Relaxed crystal structures

Pt3Cr(SO4)4 (P-1), relaxed in r2SCAN:
{"group": "P-1", "cell": {"a": 6.732, "b": 7.09, "c": 8.17, "alpha": 101.37, "beta": 113.76, "gamma": 90.33}, "sites": [["Pt", "1a", 0, 0, 0], ["Pt", "2i", 0.2487, 0.7508, 0.4982], ["Cr", "1e", 0.5, 0.5, 0], ["S", "2i", 0.0487, 0.6273, 0.7481], ["S", "2i", 0.4506, 0.8749, 0.2483], ["O", "2i", 0.001, 0.286, 0.0929], ["O", "2i", 0.138, 0.788, 0.6975], ["O", "2i", 0.1546, 0.465, 0.4106], ["O", "2i", 0.2014, 0.4804, 0.7995], ["O", "2i", 0.3035, 0.03, 0.2032], ["O", "2i", 0.3476, 0.0362, 0.5904], ["O", "2i", 0.3551, 0.7143, 0.2962], ["O", "2i", 0.4967, 0.7845, 0.0911]]}

Pt3Zr(SO4)4 (P1), relaxed in r2SCAN:
{"group": "P1", "cell": {"a": 6.833, "b": 7.064, "c": 6.79, "alpha": 106.74, "beta": 98.47, "gamma": 77.7}, "sites": [["Zr", "1a", 0.0251, -0.026, 0.5153], ["Pt", "1a", 0.4967, 0.4963, 0], ["Pt", "1a", 0.7509, 0.2333, 0.2636], ["Pt", "1a", 0.2632, 0.7629, 0.7474], ["S", "1a", 1.0982, 0.2309, -0.0097], ["S", "1a", 0.6296, 0.7006, 0.4771], ["S", "1a", 0.3932, 0.2655, 0.5242], ["S", "1a", -0.1022, 0.7839, 1.0217], ["O", "1a", 0.9565, 0.1818, 0.7956], ["O", "1a", 0.5304, 0.8063, 0.6676], ["O", "1a", 0.7812, 0.6376, 0.0215], ["O", "1a", 0.7298, 0.4952, 0.4922], ["O", "1a", 0.2336, 1.0437, 1.0078], ["O", "1a", 0.2451, 0.1321, 0.5123], ["O", "1a", 0.9992, 0.7177, 0.8296], ["O", "1a", 0.5253, 0.2789, 0.7172], ["O", "1a", 0.5162, 0.1512, 0.3481], ["O", "1a", 0.0503, 0.814, 0.2063], ["O", "1a", 0.2857, 0.4585, 0.497], ["O", "1a", 0.1994, 0.388, 0.9833], ["O", "1a", 0.7881, 0.817, 0.4783], ["O", "1a", 0.7667, -0.0136, 0.0281], ["O", "1a", 0.4828, 0.6993, 0.2964], ["O", "1a", -0.0214, 0.3152, 0.1743]]}

Pt3V(SO4)4 (P-1), relaxed in r2SCAN:
{"group": "P-1", "cell": {"a": 6.893, "b": 7.047, "c": 8.038, "alpha": 99.44, "beta": 114.69, "gamma": 90.95}, "sites": [["Pt", "1a", 0, 0, 0], ["Pt", "2i", 0.2497, 0.7496, 0.4977], ["V", "1e", 0.5, 0.5, 0], ["S", "2i", 0.044, 0.6285, 0.7479], ["S", "2i", 0.4523, 0.8782, 0.2484], ["O", "2i", 0.0033, 0.2852, 0.093], ["O", "2i", 0.1332, 0.788, 0.693], ["O", "2i", 0.1563, 0.4635, 0.413], ["O", "2i", 0.1946, 0.4807, 0.8066], ["O", "2i", 0.3053, 0.0325, 0.1999], ["O", "2i", 0.3489, 0.0338, 0.5867], ["O", "2i", 0.3609, 0.7147, 0.2997], ["O", "2i", 0.4967, 0.7919, 0.0913]]}

Pt3Ru(SO4)4 (P-1), relaxed in r2SCAN:
{"group": "P-1", "cell": {"a": 6.345, "b": 7.303, "c": 8.355, "alpha": 75.44, "beta": 69.06, "gamma": 89.61}, "sites": [["Pt", "1a", 0, 0, 0], ["Pt", "2i", 0.2523, 0.7479, 0.504], ["Ru", "1e", 0.5, 0.5, 0], ["S", "2i", 0.0502, 0.6256, 0.2522], ["S", "2i", 0.4502, 0.8791, 0.7529], ["O", "2i", 0.0004, 0.2847, 0.9092], ["O", "2i", 0.1465, 0.7805, 0.2985], ["O", "2i", 0.1606, 0.4657, 0.5972], ["O", "2i", 0.2076, 0.4783, 0.2152], ["O", "2i", 0.2913, 0.0272, 0.7868], ["O", "2i", 0.3458, 0.0298, 0.4044], ["O", "2i", 0.3542, 0.7175, 0.7123], ["O", "2i", 0.4943, 0.2062, 0.0889]]}

Pt3Ti(SO4)4 (P1), relaxed in r2SCAN:
{"group": "P1", "cell": {"a": 6.758, "b": 7.104, "c": 6.963, "alpha": 110.09, "beta": 95.68, "gamma": 81.01}, "sites": [["Ti", "1a", 0.2149, -0.2245, 0.7376], ["Pt", "1a", 0.4925, 0.5, 0], ["Pt", "1a", 0.764, 0.268, 0.2752], ["Pt", "1a", -0.0061, 0.941, 0.5689], ["S", "1a", 1.1289, 0.2187, -0.0045], ["S", "1a", 0.5809, 0.7255, 0.4564], ["S", "1a", 0.3898, 0.3048, 0.5404], ["S", "1a", -0.1188, 0.7783, 1.0755], ["O", "1a", 0.9606, 0.1739, 0.8377], ["O", "1a", 0.4854, 0.7767, 0.6551], ["O", "1a", 0.7557, 0.6124, 0.0037], ["O", "1a", 0.7555, 0.5635, 0.4469], ["O", "1a", 0.2684, 1.0281, 0.9677], ["O", "1a", 0.2812, 0.1466, 0.533], ["O", "1a", 1.0194, 0.7351, 0.9079], ["O", "1a", 0.5544, 0.3481, 0.7053], ["O", "1a", 0.4853, 0.2598, 0.3428], ["O", "1a", 0.0088, 0.7716, 0.2577], ["O", "1a", 0.2434, 0.4963, 0.5737], ["O", "1a", 0.2305, 0.3788, 0.975], ["O", "1a", 0.6483, 0.9019, 0.4425], ["O", "1a", 0.7541, -0.0266, 0.0976], ["O", "1a", 0.4237, 0.6482, 0.2932], ["O", "1a", 0.0423, 0.2917, 0.199]]}

CuPt3(SO4)4 (P-1), relaxed in r2SCAN:
{"group": "P-1", "cell": {"a": 6.626, "b": 7.071, "c": 8.21, "alpha": 77.69, "beta": 66.29, "gamma": 89.6}, "sites": [["Cu", "1a", 0, 0, 0], ["Pt", "1e", 0.5, 0.5, 0], ["Pt", "2i", 0.2537, 0.7468, 0.497], ["S", "2i", 0.0485, 0.6287, 0.247], ["S", "2i", 0.4445, 0.8736, 0.7499], ["O", "2i", 0.0025, 0.7216, 0.0889], ["O", "2i", 0.15, 0.7864, 0.2925], ["O", "2i", 0.156, 0.4592, 0.5908], ["O", "2i", 0.1943, 0.4692, 0.2033], ["O", "2i", 0.2871, 0.0213, 0.7979], ["O", "2i", 0.3494, 0.0331, 0.4085], ["O", "2i", 0.3585, 0.7108, 0.7003], ["O", "2i", 0.4952, 0.7877, 0.9096]]}
